Relaxed structures from a DFT study of these cases:
- a 2-atom Mo cluster on bare RuO2(110)
- a single Mo adatom on bare RuO2(110)
- a 3-atom Mo cluster on bare RuO2(110)
- a 4-atom Mo cluster on bare RuO2(110)
- a 5-atom Mo cluster on bare RuO2(110)
- a 6-atom Mo cluster on bare RuO2(110)

They can include metastable forms and reference structures, such as a clean host or a free molecule. Learned potentials proposed many of the starting structures, and made any amorphous part.

A slab (Mo2O72Ru36, net moment 3.5 μB), relaxed in PBEsol with the first 36 atoms held:
110
Lattice="11.253 0 0 -4.1649 10.4539 0 0 0 27.3" pbc="T T F"
O 0 0 2
O 8.684 1.742 2
O 6.114 3.484 2
O 3.544 5.227 2
O 0.975 6.969 2
O -1.595 8.711 2
O 2.367 0.725 3.229
Ru 4.342 0.871 3.229
Ru 9.968 0.871 3.229
O 6.316 1.017 3.229
O -0.202 2.467 3.229
Ru 1.772 2.613 3.229
Ru 7.399 2.613 3.229
O 3.747 2.759 3.229
O 8.481 4.21 3.229
Ru -0.797 4.356 3.229
Ru 4.829 4.356 3.229
O 1.177 4.502 3.229
O 5.912 5.952 3.229
Ru 2.259 6.098 3.229
Ru 7.886 6.098 3.229
O -1.393 6.244 3.229
O 3.342 7.694 3.229
Ru -0.31 7.84 3.229
Ru 5.316 7.84 3.229
O 7.291 7.986 3.229
O 0.772 9.437 3.229
Ru -2.88 9.582 3.229
Ru 2.747 9.582 3.229
O 4.721 9.728 3.229
O 0 0 4.457
O 8.684 1.742 4.457
O 6.114 3.484 4.457
O 3.544 5.227 4.457
O 0.975 6.969 4.457
O -1.595 8.711 4.457
O 4.334 0.867 5.104
O 1.768 2.605 5.107
O -0.803 4.348 5.107
O 7.885 6.09 5.104
O 5.319 7.836 5.106
O 2.742 9.583 5.106
Ru 3.053 1.734 6.313
Ru 0.482 3.476 6.315
Ru 9.165 5.22 6.313
Ru 6.601 6.967 6.314
Ru 4.03 8.708 6.303
Ru 1.46 10.452 6.314
O 1.968 0.125 6.39
O 6.709 1.603 6.373
Ru 8.677 1.736 6.399
O -0.608 1.869 6.379
O 4.142 3.337 6.356
Ru 6.105 3.481 6.409
O 8.072 3.616 6.39
O 1.573 5.085 6.371
Ru 3.547 5.217 6.37
O 5.515 5.363 6.372
O -1.002 6.824 6.356
Ru 0.965 6.968 6.37
O 2.94 7.101 6.368
O 7.69 8.568 6.372
Ru -1.595 8.702 6.409
O 0.372 8.85 6.372
O 5.118 10.313 6.356
Ru 7.085 10.445 6.399
O 4.337 0.875 7.536
O 1.766 2.606 7.528
O -0.802 4.347 7.529
O 7.892 6.095 7.535
O 5.324 7.855 7.511
O 2.757 9.595 7.511
O 8.652 1.72 8.323
O 3.587 5.159 8.333
O 0.896 6.984 8.334
O 7.079 10.416 8.323
O 6.078 3.457 8.361
O -1.608 8.668 8.361
Ru 2.198 6.007 9.31
O 3.323 7.667 9.293
Ru 4.28 0.867 9.401
Ru 1.742 2.568 9.395
Ru -0.829 4.311 9.395
Ru 7.906 6.039 9.401
O 2.337 0.715 9.543
O -0.208 2.458 9.521
O 8.483 4.178 9.543
O 1.121 4.419 9.508
Ru 5.385 7.758 9.454
Ru 2.645 9.616 9.454
O 4.709 9.711 9.512
Ru 9.957 0.854 9.605
O 6.237 0.988 9.642
Ru 7.38 2.581 9.628
O 3.693 2.731 9.62
O 5.958 5.912 9.576
O -1.399 6.183 9.619
O 7.293 7.902 9.642
O 0.718 9.466 9.576
Ru -2.903 9.553 9.629
Ru 4.825 4.317 9.66
Ru -0.345 7.822 9.659
O 8.664 1.695 10.718
O 6.112 3.445 10.732
O -1.631 8.695 10.732
O 7.052 10.418 10.719
Mo 3.788 8.351 11.081
O 3.721 5.193 11.179
O 0.879 7.119 11.176
Mo 2.452 6.381 11.717

A slab (Mo2O72Ru36, net moment 3.2 μB), relaxed in PBEsol with the first 36 atoms held:
110
Lattice="11.253 0 0 -4.1649 10.4539 0 0 0 27.3" pbc="T T F"
O 0 0 2
O 8.684 1.742 2
O 6.114 3.484 2
O 3.544 5.227 2
O 0.975 6.969 2
O -1.595 8.711 2
O 2.367 0.725 3.229
Ru 4.342 0.871 3.229
Ru 9.968 0.871 3.229
O 6.316 1.017 3.229
O -0.202 2.467 3.229
Ru 1.772 2.613 3.229
Ru 7.399 2.613 3.229
O 3.747 2.759 3.229
O 8.481 4.21 3.229
Ru -0.797 4.356 3.229
Ru 4.829 4.356 3.229
O 1.177 4.502 3.229
O 5.912 5.952 3.229
Ru 2.259 6.098 3.229
Ru 7.886 6.098 3.229
O -1.393 6.244 3.229
O 3.342 7.694 3.229
Ru -0.31 7.84 3.229
Ru 5.316 7.84 3.229
O 7.291 7.986 3.229
O 0.772 9.437 3.229
Ru -2.88 9.582 3.229
Ru 2.747 9.582 3.229
O 4.721 9.728 3.229
O 0 0 4.457
O 8.684 1.742 4.457
O 6.114 3.484 4.457
O 3.544 5.227 4.457
O 0.975 6.969 4.457
O -1.595 8.711 4.457
O 4.334 0.873 5.113
O 1.772 2.613 5.115
O -0.79 4.353 5.113
O 7.912 6.081 5.103
O 5.316 7.84 5.083
O 2.721 9.599 5.103
Ru 5.616 0.008 6.326
Ru 3.054 1.744 6.33
Ru 0.49 3.482 6.33
Ru -2.072 5.219 6.326
Ru 6.605 6.951 6.271
Ru 4.027 8.729 6.271
O 1.968 0.138 6.376
O 6.719 1.604 6.38
Ru 8.691 1.743 6.397
O -0.594 1.876 6.378
O 4.138 3.35 6.378
Ru 6.107 3.483 6.396
O 8.079 3.622 6.381
O 1.577 5.088 6.375
Ru 3.541 5.232 6.396
O 5.51 5.361 6.356
O -0.994 6.833 6.4
Ru 0.981 6.965 6.407
O 2.946 7.113 6.363
O 7.687 8.567 6.363
Ru -1.601 8.715 6.407
O 0.374 8.847 6.4
O 5.123 10.319 6.356
Ru -4.162 10.448 6.396
O 5.316 7.841 7.418
O 7.867 6.082 7.518
O 2.765 9.598 7.519
O 4.329 0.882 7.563
O 1.772 2.613 7.561
O -0.785 4.345 7.563
O 0.005 0.006 8.328
O 8.711 1.781 8.331
O 6.086 3.442 8.329
O 3.537 5.218 8.327
O 0.969 6.935 8.352
O -1.589 8.743 8.351
Ru 5.315 7.84 9.34
Ru 4.293 0.873 9.44
Ru 1.772 2.613 9.429
Ru -0.75 4.351 9.44
O 5.923 5.94 9.416
Ru 7.946 6.073 9.427
Ru 2.684 9.606 9.425
O 4.707 9.739 9.426
O 3.298 7.747 9.454
O 7.334 7.933 9.452
O 2.329 0.732 9.633
Ru 9.995 0.926 9.57
O 6.257 1.007 9.597
O -0.167 2.491 9.632
Ru 7.398 2.613 9.612
O 3.71 2.734 9.634
O 8.539 4.218 9.596
Ru 4.801 4.298 9.569
O 1.214 4.493 9.634
Ru 2.286 6.128 9.613
O -1.384 6.201 9.592
Ru -0.31 7.839 9.624
O 0.761 9.478 9.589
Ru -2.905 9.55 9.613
O 8.643 1.673 10.706
O 6.155 3.556 10.706
O 1.006 7.015 10.701
O -1.626 8.664 10.701
O 3.873 5.642 11
O 6.771 10.033 11.003
Mo 5.502 6.516 11.271
Mo 5.145 9.159 11.277

A slab (Mo2O72Ru36, net moment 5.3 μB), relaxed in PBEsol with the first 36 atoms held:
110
Lattice="11.253 0 0 -4.1649 10.4539 0 0 0 27.3" pbc="T T F"
O 0 0 2
O 8.684 1.742 2
O 6.114 3.484 2
O 3.544 5.227 2
O 0.975 6.969 2
O -1.595 8.711 2
O 2.367 0.725 3.229
Ru 4.342 0.871 3.229
Ru 9.968 0.871 3.229
O 6.316 1.017 3.229
O -0.202 2.467 3.229
Ru 1.772 2.613 3.229
Ru 7.399 2.613 3.229
O 3.747 2.759 3.229
O 8.481 4.21 3.229
Ru -0.797 4.356 3.229
Ru 4.829 4.356 3.229
O 1.177 4.502 3.229
O 5.912 5.952 3.229
Ru 2.259 6.098 3.229
Ru 7.886 6.098 3.229
O -1.393 6.244 3.229
O 3.342 7.694 3.229
Ru -0.31 7.84 3.229
Ru 5.316 7.84 3.229
O 7.291 7.986 3.229
O 0.772 9.437 3.229
Ru -2.88 9.582 3.229
Ru 2.747 9.582 3.229
O 4.721 9.728 3.229
O 0 0 4.457
O 8.684 1.742 4.457
O 6.114 3.484 4.457
O 3.544 5.227 4.457
O 0.975 6.969 4.457
O -1.595 8.711 4.457
O 4.334 0.866 5.103
O 1.768 2.606 5.106
O -0.802 4.349 5.106
O 7.885 6.09 5.103
O 5.32 7.837 5.105
O 2.742 9.584 5.105
Ru 3.053 1.735 6.311
Ru 0.482 3.476 6.313
Ru 9.165 5.22 6.311
Ru 6.601 6.966 6.312
Ru 4.031 8.71 6.303
Ru 1.46 10.452 6.312
O 1.967 0.126 6.39
O 6.711 1.602 6.372
Ru 8.677 1.736 6.401
O -0.607 1.869 6.38
O 4.143 3.338 6.357
Ru 6.106 3.481 6.413
O 8.073 3.616 6.391
O 1.573 5.085 6.374
Ru 3.548 5.218 6.373
O 5.515 5.362 6.373
O -1.001 6.826 6.357
Ru 0.965 6.969 6.373
O 2.941 7.102 6.37
O 7.689 8.569 6.373
Ru -1.595 8.703 6.413
O 0.371 8.85 6.373
O 5.118 10.314 6.353
Ru 7.085 10.445 6.401
O 4.337 0.876 7.532
O 1.766 2.606 7.526
O -0.802 4.347 7.526
O 7.893 6.096 7.532
O 5.324 7.853 7.51
O 2.756 9.595 7.51
O 8.653 1.717 8.325
O 3.591 5.159 8.331
O 0.894 6.987 8.331
O 7.077 10.417 8.325
O 6.08 3.457 8.361
O -1.609 8.669 8.361
Ru 2.198 6.007 9.298
O 3.323 7.667 9.286
Ru 4.279 0.867 9.398
Ru 1.741 2.569 9.394
Ru -0.827 4.31 9.394
Ru 7.905 6.038 9.398
O 2.338 0.717 9.542
O -0.209 2.457 9.518
O 8.484 4.179 9.543
O 1.122 4.42 9.49
Ru 5.386 7.756 9.451
Ru 2.643 9.616 9.451
O 4.708 9.709 9.518
Ru 9.957 0.854 9.605
O 6.236 0.988 9.641
Ru 7.374 2.585 9.631
O 3.694 2.729 9.608
O 5.96 5.91 9.567
O -1.401 6.184 9.607
O 7.293 7.901 9.64
Ru -2.897 9.549 9.632
O 0.715 9.466 9.568
Ru 4.822 4.317 9.659
Ru -0.343 7.82 9.658
O 8.662 1.701 10.71
O 6.11 3.446 10.739
O -1.629 8.693 10.738
O 7.058 10.418 10.711
Mo 3.784 8.346 11.077
O 3.724 5.192 11.188
O 0.877 7.122 11.186
Mo 2.448 6.375 11.716

A slab (Mo2O72Ru36, net moment 4.4 μB), relaxed in PBEsol with the first 36 atoms held:
110
Lattice="11.253 0 0 -4.1649 10.4539 0 0 0 27.3" pbc="T T F"
O 0 0 2
O 8.684 1.742 2
O 6.114 3.484 2
O 3.544 5.227 2
O 0.975 6.969 2
O -1.595 8.711 2
O 2.367 0.725 3.229
Ru 4.342 0.871 3.229
Ru 9.968 0.871 3.229
O 6.316 1.017 3.229
O -0.202 2.467 3.229
Ru 1.772 2.613 3.229
Ru 7.399 2.613 3.229
O 3.747 2.759 3.229
O 8.481 4.21 3.229
Ru -0.797 4.356 3.229
Ru 4.829 4.356 3.229
O 1.177 4.502 3.229
O 5.912 5.952 3.229
Ru 2.259 6.098 3.229
Ru 7.886 6.098 3.229
O -1.393 6.244 3.229
O 3.342 7.694 3.229
Ru -0.31 7.84 3.229
Ru 5.316 7.84 3.229
O 7.291 7.986 3.229
O 0.772 9.437 3.229
Ru -2.88 9.582 3.229
Ru 2.747 9.582 3.229
O 4.721 9.728 3.229
O 0 0 4.457
O 8.684 1.742 4.457
O 6.114 3.484 4.457
O 3.544 5.227 4.457
O 0.975 6.969 4.457
O -1.595 8.711 4.457
O 4.335 0.873 5.112
O 1.772 2.613 5.113
O -0.79 4.353 5.112
O 7.913 6.081 5.102
O 5.316 7.84 5.082
O 2.72 9.6 5.102
Ru 5.617 0.008 6.323
Ru 3.054 1.744 6.327
Ru 0.491 3.483 6.327
Ru -2.072 5.218 6.323
Ru 6.605 6.952 6.269
Ru 4.028 8.729 6.269
O 1.967 0.137 6.375
O 6.72 1.605 6.38
Ru 8.691 1.742 6.402
O -0.593 1.876 6.379
O 4.138 3.351 6.378
Ru 6.106 3.484 6.402
O 8.078 3.621 6.38
O 1.577 5.089 6.375
Ru 3.541 5.232 6.399
O 5.509 5.361 6.356
O -0.994 6.833 6.4
Ru 0.981 6.965 6.412
O 2.946 7.113 6.361
O 7.687 8.568 6.361
Ru -1.601 8.715 6.412
O 0.374 8.846 6.4
O 5.123 10.319 6.356
Ru -4.161 10.448 6.399
O 5.316 7.841 7.416
O 7.868 6.083 7.515
O 2.765 9.598 7.515
O 4.33 0.884 7.56
O 1.773 2.613 7.557
O -0.786 4.343 7.56
O 0.005 0.003 8.326
O 8.709 1.782 8.331
O 6.088 3.444 8.331
O 3.539 5.222 8.326
O 0.97 6.937 8.352
O -1.59 8.742 8.352
Ru 5.315 7.84 9.338
Ru 4.293 0.874 9.438
Ru 1.772 2.613 9.427
Ru -0.75 4.352 9.439
O 5.924 5.941 9.421
Ru 7.946 6.075 9.421
Ru 2.685 9.604 9.42
O 4.707 9.739 9.425
O 3.297 7.747 9.457
O 7.336 7.933 9.457
O 2.33 0.732 9.626
Ru 9.998 0.924 9.572
O 6.258 1.005 9.59
O -0.165 2.49 9.626
Ru 7.398 2.613 9.612
O 3.709 2.736 9.627
O 8.539 4.221 9.59
Ru 4.799 4.302 9.572
O 1.213 4.494 9.626
Ru 2.287 6.125 9.614
O -1.382 6.201 9.584
Ru -0.31 7.84 9.627
O 0.761 9.479 9.583
Ru -2.907 9.554 9.614
O 8.649 1.682 10.703
O 6.149 3.546 10.703
O 1.004 7.013 10.699
O -1.624 8.666 10.699
O 3.875 5.645 11.002
O 6.764 10.034 11.002
Mo 5.5 6.528 11.277
Mo 5.14 9.15 11.28

A slab (Mo2O72Ru36, net moment 8.2 μB), relaxed in r2SCAN+rVV10 with the first 36 atoms held:
110
Lattice="11.253 0 0 -4.1649 10.4539 0 0 0 27.3" pbc="T T F"
O 0 0 2
O 8.684 1.742 2
O 6.114 3.484 2
O 3.544 5.227 2
O 0.975 6.969 2
O -1.595 8.711 2
O 2.367 0.725 3.229
Ru 4.342 0.871 3.229
Ru 9.968 0.871 3.229
O 6.316 1.017 3.229
O -0.202 2.467 3.229
Ru 1.772 2.613 3.229
Ru 7.399 2.613 3.229
O 3.747 2.759 3.229
O 8.481 4.21 3.229
Ru -0.797 4.356 3.229
Ru 4.829 4.356 3.229
O 1.177 4.502 3.229
O 5.912 5.952 3.229
Ru 2.259 6.098 3.229
Ru 7.886 6.098 3.229
O -1.393 6.244 3.229
O 3.342 7.694 3.229
Ru -0.31 7.84 3.229
Ru 5.316 7.84 3.229
O 7.291 7.986 3.229
O 0.772 9.437 3.229
Ru -2.88 9.582 3.229
Ru 2.747 9.582 3.229
O 4.721 9.728 3.229
O 0 0 4.457
O 8.684 1.742 4.457
O 6.114 3.484 4.457
O 3.544 5.227 4.457
O 0.975 6.969 4.457
O -1.595 8.711 4.457
O 4.336 0.863 5.1
O 1.772 2.609 5.101
O -0.801 4.354 5.101
O 7.881 6.09 5.1
O 5.318 7.83 5.099
O 2.737 9.58 5.099
Ru 3.058 1.738 6.328
Ru 0.482 3.476 6.324
Ru 9.167 5.226 6.328
Ru 6.595 6.965 6.33
Ru 4.026 8.704 6.311
Ru 1.46 10.447 6.33
O 1.973 0.141 6.394
O 6.705 1.592 6.379
Ru 8.678 1.735 6.412
O -0.6 1.881 6.378
O 4.14 3.331 6.377
Ru 6.108 3.481 6.424
O 8.085 3.627 6.394
O 1.566 5.075 6.383
Ru 3.539 5.22 6.399
O 5.517 5.366 6.396
O -1.007 6.821 6.377
Ru 0.97 6.962 6.399
O 2.943 7.106 6.379
O 7.682 8.56 6.379
Ru -1.596 8.705 6.424
O 0.374 8.853 6.395
O 5.111 10.303 6.351
Ru 7.084 10.446 6.412
O 5.32 7.861 7.539
O 2.765 9.594 7.539
O 4.339 0.872 7.576
O 1.769 2.609 7.565
O -0.8 4.351 7.565
O 7.888 6.095 7.576
O 8.672 1.716 8.342
O 7.069 10.434 8.342
O 6.106 3.451 8.376
O 3.554 5.173 8.357
O 0.921 6.959 8.357
O -1.623 8.691 8.376
Ru 4.284 0.875 9.434
Ru 1.741 2.58 9.417
Ru -0.817 4.315 9.417
Ru 2.208 6.022 9.426
Ru 7.911 6.046 9.434
O 3.331 7.678 9.377
Ru 5.389 7.76 9.456
Ru 2.645 9.62 9.455
O -0.209 2.457 9.594
O 3.7 2.746 9.635
Ru 4.841 4.309 9.642
O 5.941 5.906 9.617
O -1.387 6.196 9.635
Ru -0.359 7.834 9.642
O 0.718 9.447 9.617
O 4.701 9.699 9.567
O 2.34 0.73 9.656
Ru 9.957 0.855 9.66
O 6.246 0.99 9.683
Ru 7.396 2.574 9.695
O 8.496 4.186 9.656
O 1.126 4.426 9.67
O 7.291 7.911 9.683
Ru -2.916 9.566 9.695
O 8.68 1.677 10.823
O 6.149 3.423 10.795
O -1.665 8.721 10.795
O 7.029 10.426 10.823
O 3.674 5.198 11.148
O 0.9 7.079 11.148
Mo 3.824 8.405 11.158
Mo 2.44 6.364 11.79

A slab (Mo2O72Ru36, net moment 6.4 μB), relaxed in RPBE with the first 36 atoms held:
110
Lattice="11.253 0 0 -4.1649 10.4539 0 0 0 27.3" pbc="T T F"
O 0 0 2
O 8.684 1.742 2
O 6.114 3.484 2
O 3.544 5.227 2
O 0.975 6.969 2
O -1.595 8.711 2
O 2.367 0.725 3.229
Ru 4.342 0.871 3.229
Ru 9.968 0.871 3.229
O 6.316 1.017 3.229
O -0.202 2.467 3.229
Ru 1.772 2.613 3.229
Ru 7.399 2.613 3.229
O 3.747 2.759 3.229
O 8.481 4.21 3.229
Ru -0.797 4.356 3.229
Ru 4.829 4.356 3.229
O 1.177 4.502 3.229
O 5.912 5.952 3.229
Ru 2.259 6.098 3.229
Ru 7.886 6.098 3.229
O -1.393 6.244 3.229
O 3.342 7.694 3.229
Ru -0.31 7.84 3.229
Ru 5.316 7.84 3.229
O 7.291 7.986 3.229
O 0.772 9.437 3.229
Ru -2.88 9.582 3.229
Ru 2.747 9.582 3.229
O 4.721 9.728 3.229
O 0 0 4.457
O 8.684 1.742 4.457
O 6.114 3.484 4.457
O 3.544 5.227 4.457
O 0.975 6.969 4.457
O -1.595 8.711 4.457
O 4.338 0.87 5.141
O 1.77 2.607 5.145
O -0.802 4.351 5.145
O 7.887 6.094 5.141
O 5.322 7.843 5.145
O 2.747 9.588 5.145
O 6.711 1.602 6.45
Ru 3.057 1.736 6.386
O 4.143 3.338 6.423
Ru 0.485 3.481 6.393
O 1.574 5.087 6.436
Ru 3.549 5.221 6.431
Ru 9.165 5.224 6.386
O 5.52 5.368 6.434
O -1.001 6.826 6.423
Ru 0.968 6.971 6.431
Ru 6.598 6.973 6.393
O 2.944 7.107 6.43
O 7.688 8.569 6.449
Ru 4.032 8.711 6.388
O 0.375 8.856 6.435
O 5.118 10.314 6.438
Ru 1.467 10.452 6.393
O 1.973 0.132 6.46
Ru 8.679 1.74 6.482
O -0.603 1.876 6.454
Ru 6.106 3.485 6.491
O 8.077 3.623 6.46
Ru -1.591 8.705 6.491
Ru 7.088 10.449 6.482
O 1.773 2.613 7.649
O -0.798 4.356 7.65
O 5.321 7.845 7.638
O 2.75 9.588 7.638
O 4.345 0.879 7.657
O 7.892 6.103 7.657
O 8.658 1.73 8.449
O 3.597 5.174 8.449
O 0.906 6.998 8.449
O 7.087 10.426 8.449
O 6.082 3.473 8.486
O -1.593 8.678 8.486
Ru 1.758 2.584 9.547
Ru -0.819 4.331 9.547
Ru 2.211 6.026 9.454
O 3.334 7.683 9.495
Ru 4.293 0.882 9.552
Ru 7.914 6.057 9.552
Ru 5.388 7.787 9.65
Ru 2.671 9.629 9.649
O 2.352 0.728 9.723
O -0.196 2.476 9.69
O 8.489 4.196 9.723
O 1.137 4.442 9.65
O 4.724 9.733 9.711
Ru 9.969 0.871 9.77
O 6.25 1.003 9.833
Ru 7.374 2.609 9.825
O 3.707 2.753 9.803
Ru 4.833 4.34 9.845
O 5.964 5.931 9.752
O -1.384 6.205 9.803
Ru -0.327 7.838 9.844
O 7.302 7.919 9.834
O 0.733 9.477 9.751
Ru -2.875 9.558 9.825
O 8.676 1.731 10.919
O 7.081 10.443 10.919
O 6.123 3.466 10.977
O -1.616 8.713 10.977
Mo 3.778 8.336 11.327
O 3.739 5.175 11.493
O 0.856 7.13 11.491
Mo 2.434 6.354 11.981

A slab (Mo2O72Ru36, net moment 10.1 μB), relaxed in r2SCAN+rVV10 with the first 36 atoms held:
110
Lattice="11.253 0 0 -4.1649 10.4539 0 0 0 27.3" pbc="T T F"
O 0 0 2
O 8.684 1.742 2
O 6.114 3.484 2
O 3.544 5.227 2
O 0.975 6.969 2
O -1.595 8.711 2
O 2.367 0.725 3.229
Ru 4.342 0.871 3.229
Ru 9.968 0.871 3.229
O 6.316 1.017 3.229
O -0.202 2.467 3.229
Ru 1.772 2.613 3.229
Ru 7.399 2.613 3.229
O 3.747 2.759 3.229
O 8.481 4.21 3.229
Ru -0.797 4.356 3.229
Ru 4.829 4.356 3.229
O 1.177 4.502 3.229
O 5.912 5.952 3.229
Ru 2.259 6.098 3.229
Ru 7.886 6.098 3.229
O -1.393 6.244 3.229
O 3.342 7.694 3.229
Ru -0.31 7.84 3.229
Ru 5.316 7.84 3.229
O 7.291 7.986 3.229
O 0.772 9.437 3.229
Ru -2.88 9.582 3.229
Ru 2.747 9.582 3.229
O 4.721 9.728 3.229
O 0 0 4.457
O 8.684 1.742 4.457
O 6.114 3.484 4.457
O 3.544 5.227 4.457
O 0.975 6.969 4.457
O -1.595 8.711 4.457
O 4.337 0.874 5.099
O 1.767 2.617 5.1
O -0.796 4.355 5.104
O 7.885 6.099 5.104
O 5.322 7.837 5.1
O 2.752 9.579 5.099
Ru 5.627 0 6.323
Ru 3.057 1.742 6.33
Ru 0.486 3.485 6.332
Ru -2.082 5.227 6.341
Ru 6.603 6.968 6.332
Ru 4.032 8.711 6.33
Ru 0 0 6.434
O 1.974 0.147 6.388
O 6.712 1.6 6.373
Ru 8.689 1.74 6.402
O -0.586 1.886 6.38
O 4.138 3.339 6.388
Ru 6.111 3.488 6.401
O 8.09 3.632 6.382
O 1.576 5.073 6.38
Ru 3.544 5.227 6.434
O 5.513 5.38 6.38
O -1.001 6.821 6.381
Ru 0.978 6.965 6.402
O 2.951 7.115 6.388
O 7.674 8.568 6.38
Ru -1.6 8.713 6.402
O 0.377 8.853 6.374
O 5.115 10.306 6.388
O 4.346 0.868 7.526
O 2.743 9.585 7.526
O 1.763 2.62 7.587
O -0.803 4.359 7.59
O 7.892 6.094 7.59
O 5.326 7.834 7.587
O 8.745 1.764 8.318
O 6.112 3.549 8.317
O 0.976 6.904 8.318
O -1.657 8.689 8.317
O 0 0 8.409
O 3.545 5.226 8.409
O 6.32 1.022 9.24
O 0.769 9.431 9.238
Ru 1.712 2.653 9.449
Ru -0.784 4.346 9.449
Ru 7.872 6.107 9.449
Ru 5.376 7.799 9.449
Ru 4.267 0.921 9.506
Ru 7.453 2.693 9.501
Ru -0.365 7.759 9.5
Ru 2.821 9.531 9.506
O 2.341 0.8 9.636
O 3.667 2.754 9.637
O 3.421 7.697 9.636
O 4.746 9.652 9.637
Ru 9.938 0.843 9.683
O -0.253 2.482 9.73
O 8.504 4.244 9.653
Ru 4.814 4.316 9.683
O 1.145 4.543 9.728
O 5.944 5.911 9.73
Ru 2.275 6.136 9.68
O -1.416 6.209 9.654
O 7.341 7.971 9.728
Ru -2.85 9.611 9.68
O 11.251 0 10.782
O 3.545 5.225 10.782
O 8.368 1.503 10.866
O 6.009 3.103 10.866
O 1.08 7.352 10.865
O -1.278 8.951 10.865
Mo 6.313 1.012 11.148
Mo 0.772 9.436 11.146

A slab (Mo2O72Ru36, net moment 6.4 μB), relaxed in RPBE with the first 36 atoms held:
110
Lattice="11.253 0 0 -4.1649 10.4539 0 0 0 27.3" pbc="T T F"
O 0 0 2
O 8.684 1.742 2
O 6.114 3.484 2
O 3.544 5.227 2
O 0.975 6.969 2
O -1.595 8.711 2
O 2.367 0.725 3.229
Ru 4.342 0.871 3.229
Ru 9.968 0.871 3.229
O 6.316 1.017 3.229
O -0.202 2.467 3.229
Ru 1.772 2.613 3.229
Ru 7.399 2.613 3.229
O 3.747 2.759 3.229
O 8.481 4.21 3.229
Ru -0.797 4.356 3.229
Ru 4.829 4.356 3.229
O 1.177 4.502 3.229
O 5.912 5.952 3.229
Ru 2.259 6.098 3.229
Ru 7.886 6.098 3.229
O -1.393 6.244 3.229
O 3.342 7.694 3.229
Ru -0.31 7.84 3.229
Ru 5.316 7.84 3.229
O 7.291 7.986 3.229
O 0.772 9.437 3.229
Ru -2.88 9.582 3.229
Ru 2.747 9.582 3.229
O 4.721 9.728 3.229
O 0 0 4.457
O 8.684 1.742 4.457
O 6.114 3.484 4.457
O 3.544 5.227 4.457
O 0.975 6.969 4.457
O -1.595 8.711 4.457
O 4.345 0.878 5.145
O 1.777 2.615 5.141
O -0.798 4.35 5.145
O 7.881 6.095 5.145
O 5.316 7.845 5.141
O 2.752 9.588 5.145
Ru 5.63 0.005 6.393
O 1.972 0.147 6.423
Ru 3.057 1.749 6.386
O -0.596 1.883 6.448
Ru 0.482 3.488 6.394
O 8.085 3.624 6.438
O 1.575 5.083 6.435
Ru -2.083 5.226 6.389
O 5.514 5.37 6.448
O -0.994 6.831 6.43
Ru 0.982 6.968 6.432
Ru 6.606 6.965 6.393
O 2.952 7.113 6.424
O 7.684 8.57 6.435
Ru -1.599 8.717 6.432
Ru 4.038 8.714 6.386
O 0.376 8.852 6.434
Ru 0.008 0 6.49
O 6.718 1.609 6.452
Ru 8.689 1.744 6.483
O 4.141 3.353 6.46
Ru 6.114 3.49 6.482
Ru 3.541 5.234 6.49
O 5.127 10.315 6.461
O 4.341 0.872 7.649
O -0.8 4.348 7.639
O 7.88 6.093 7.639
O 2.748 9.583 7.649
O 1.769 2.606 7.657
O 5.311 7.835 7.657
O 8.711 1.756 8.45
O 6.116 3.515 8.449
O 1.044 6.944 8.448
O -1.644 8.767 8.447
O 0.033 0.013 8.484
O 3.545 5.262 8.484
Ru 4.358 0.902 9.546
O -1.382 6.259 9.494
Ru -0.261 7.914 9.454
Ru 2.769 9.609 9.546
Ru 1.82 2.605 9.552
Ru 5.291 7.881 9.552
O 6.312 1.011 9.685
O 3.761 2.758 9.725
O 8.478 4.205 9.712
Ru -0.723 4.311 9.654
Ru 7.817 6.151 9.654
O 0.814 9.498 9.651
O 4.714 9.741 9.725
O 2.406 0.735 9.799
Ru 9.995 0.876 9.827
O -0.134 2.484 9.839
Ru 7.399 2.614 9.765
Ru 4.825 4.382 9.828
O 1.216 4.464 9.751
O 5.902 6.021 9.839
Ru 2.277 6.103 9.841
O 3.337 7.734 9.799
O 7.242 8.008 9.75
Ru -2.881 9.6 9.841
O 8.693 1.75 10.918
O 6.118 3.497 10.918
O -0.007 0.018 10.978
O 3.564 5.227 10.978
Mo -1.821 5.611 11.328
O 1.098 6.816 11.483
O -1.785 8.77 11.485
Mo -0.478 7.594 11.977
